Relaxed structures: Fm-3m RbBr(100) on P42/mnm SnO2(100)

2 cells of RbBr(100) on 3 of SnO2(100), with [011] along [010]; the film is strained by −0.9% and −2.0% in the plane and +0.4% along its normal. The learned potential PET-MAD placed the film on the substrate, for up to three pairs of terminations. DFT then relaxed up to 6 Å on each side of the interface, with the rest of the substrate held and the rest of the film rigid, and the same atoms of each slab alone.

The interface (12 Br, 48 O, 12 Rb and 24 Sn atoms), relaxed in r2SCAN+rVV10:
96
Lattice="0 4.7519 0 -9.6145 0 0 0 0 51.84" pbc="T T F"
O -6.41 1.725 6.601
O -3.206 1.725 6.601
O -0.001 1.725 6.601
Sn -8.013 2.321 7.636
Sn -4.808 2.321 7.636
Sn -1.603 2.321 7.636
O -6.41 3.425 8.495
O -3.205 3.425 8.495
O 0 3.425 8.495
O -8.013 0.973 9.153
O -4.809 0.973 9.153
O -1.604 0.973 9.153
Sn -6.411 0.005 10.037
Sn -3.206 0.005 10.037
Sn -0.001 0.005 10.037
O -8.013 3.822 10.945
O -4.809 3.822 10.945
O -1.604 3.822 10.945
O -6.41 1.451 11.497
O -3.205 1.451 11.497
O 0 1.451 11.497
Sn -8.012 2.376 12.409
Sn -4.807 2.376 12.409
Sn -1.602 2.376 12.409
O -6.41 3.3 13.333
O -3.205 3.3 13.333
O 0 3.3 13.333
O -8.012 0.923 13.862
O -4.807 0.923 13.862
O -1.602 0.923 13.862
Sn -6.41 0 14.785
Sn -3.205 0 14.785
Sn 0 0 14.785
O -8.012 3.828 15.709
O -4.807 3.828 15.709
O -1.602 3.828 15.709
O -6.41 1.452 16.238
O -3.205 1.452 16.238
O 0 1.452 16.238
Sn -8.012 2.376 17.161
Sn -4.807 2.376 17.161
Sn -1.602 2.376 17.161
O -6.41 3.3 18.085
O -3.205 3.3 18.085
O 0 3.3 18.085
O -8.012 0.923 18.614
O -4.807 0.923 18.614
O -1.602 0.923 18.614
Sn -6.41 0 19.537
Sn -3.205 0 19.537
Sn 0 0 19.537
O -8.018 3.813 20.419
O -4.804 3.815 20.441
O -1.608 3.817 20.451
O -6.401 1.417 21.014
O -3.207 1.443 21.021
O -0.033 1.427 21.011
Sn -8.03 2.365 21.852
Sn -4.795 2.395 21.926
Sn -1.628 2.396 21.948
O -6.445 3.36 22.7
O -9.606 3.363 22.752
O -3.216 3.392 22.833
O -8.037 1.07 23.426
O -4.821 1.067 23.48
O -1.616 1.065 23.512
Sn -6.44 4.702 24.177
Sn -0.007 4.693 24.261
Sn -3.241 4.718 24.44
O -4.934 3.89 25.19
O -1.559 3.946 25.265
O -8.001 4.05 25.271
Br -3.505 1.337 26.92
Rb -6.234 3.575 27.631
Rb -1.232 3.619 27.916
Br -8.553 1.257 28.014
Br -6.214 3.656 31.208
Rb -8.649 1.281 31.3
Rb -3.866 1.28 31.252
Br -1.5 3.658 31.32
Br -8.685 1.286 34.701
Br -3.877 1.286 34.701
Rb -6.281 3.662 34.701
Rb -1.474 3.662 34.701
Rb -8.685 1.286 38.144
Rb -3.877 1.286 38.144
Br -6.281 3.662 38.144
Br -1.474 3.662 38.144
Br -8.678 1.296 41.588
Br -3.871 1.296 41.588
Rb -6.273 3.67 41.595
Rb -1.466 3.67 41.595
Rb -8.686 1.291 45.019
Rb -3.879 1.291 45.019
Br -6.284 3.67 45.015
Br -1.477 3.67 45.015

The strained slab of Fm-3m RbBr(100) alone (12 Br and 12 Rb atoms), relaxed in r2SCAN+rVV10:
24
Lattice="0 4.7519 0 -9.6145 0 0 0 0 30.24" pbc="T T F"
Br -8.763 1.321 6.529
Br -3.956 1.321 6.531
Rb -6.357 3.696 6.523
Rb -1.551 3.696 6.533
Rb -8.749 1.312 9.951
Rb -3.946 1.312 9.951
Br -6.348 3.689 9.954
Br -1.541 3.689 9.961
Br -8.755 1.304 13.399
Br -3.948 1.304 13.399
Rb -6.352 3.68 13.399
Rb -1.545 3.68 13.399
Rb -8.755 1.304 16.843
Rb -3.948 1.304 16.843
Br -6.352 3.68 16.843
Br -1.545 3.68 16.843
Br -8.749 1.313 20.287
Br -3.942 1.313 20.287
Rb -6.344 3.687 20.293
Rb -1.536 3.687 20.293
Rb -8.757 1.308 23.717
Rb -3.95 1.308 23.717
Br -6.355 3.687 23.714
Br -1.548 3.687 23.714
